Relaxed point defects in Ta2Nb3C4 (C2/m)

Each is one defect in a periodic cell, named by the atoms that it adds and removes. Nearby atoms may have rearranged, and its site needn't be the most stable one. Unless it was free, the lattice is the bulk crystal's, which may come from another functional.

Tc in place of one Ta atom (C32Nb24Ta15Tc), relaxed in r2SCAN:
72
Lattice="3.8623 -6.3279 -6.6836 -3.8623 -6.3279 6.6836 -2.698 0 -13.3721" pbc="T T T"
Nb 0.226 -6.326 -14.696
C -1.249 -7.905 -14.046
C -1.249 -4.747 -14.046
C 1.082 -6.326 -12.71
Nb -0.382 -7.903 -12.075
Nb -0.382 -4.749 -12.075
C -1.793 -9.497 -11.319
C -1.795 -6.326 -11.323
C -1.793 -3.155 -11.319
Ta -3.121 -7.909 -10.756
Ta 2.099 -6.326 -10.756
Ta -3.121 -4.743 -10.756
Ta -3.099 -11.098 -10.739
Ta -3.099 -1.554 -10.739
Ta -0.925 -9.497 -9.303
Ta -0.92 -6.326 -9.304
Ta -0.925 -3.155 -9.303
C -2.262 -11.038 -8.724
C -2.245 -7.907 -8.734
C 2.973 -6.326 -8.718
C -2.245 -4.745 -8.734
C -2.262 -1.614 -8.724
Nb -3.67 -9.471 -7.98
Nb 1.545 -7.908 -7.995
Nb -3.653 -6.326 -7.983
Nb 1.545 -4.744 -7.996
Nb -3.67 -3.181 -7.98
C 0.096 -9.498 -7.356
C 0.099 -6.326 -7.351
C 0.096 -3.154 -7.356
C -5.108 -7.912 -7.348
C -5.108 -4.74 -7.348
Nb -1.337 -11.082 -6.709
Nb -1.336 -7.912 -6.69
Nb -6.55 -6.326 -6.702
Nb -1.336 -4.74 -6.69
Nb -1.337 -1.57 -6.709
C -2.783 -9.493 -6.016
C 2.427 -7.904 -6.012
C -2.79 -6.326 -6.002
C 2.427 -4.748 -6.012
C -2.784 -3.159 -6.016
Nb 0.975 -9.493 -5.37
Nb -4.238 -7.906 -5.361
Nb 0.983 -6.326 -5.376
Nb -4.238 -4.746 -5.361
Nb 0.975 -3.159 -5.37
C -0.449 -11.073 -4.651
C -0.449 -1.579 -4.651
C -0.444 -7.904 -4.638
C -5.616 -6.326 -4.628
C -0.444 -4.748 -4.638
Ta -1.774 -9.484 -4.068
Ta -1.768 -6.326 -4.068
Ta -1.773 -3.168 -4.068
Ta 0.434 -11.069 -2.615
Ta 0.43 -7.907 -2.608
Tc -4.872 -6.326 -2.582
Ta 0.43 -4.745 -2.609
Ta 0.434 -1.583 -2.615
C -0.892 -9.489 -2.046
C -0.908 -6.326 -2.049
C -0.892 -3.163 -2.046
Nb -2.331 -7.905 -1.323
Nb -2.331 -4.747 -1.323
C -3.765 -6.326 -0.691
Nb -0.009 -9.498 0.014
Nb -0.014 -6.326 0.008
Nb -0.009 -3.154 0.014
C -1.442 -7.909 0.657
C -1.442 -4.743 0.657
Nb -2.886 -6.326 1.309
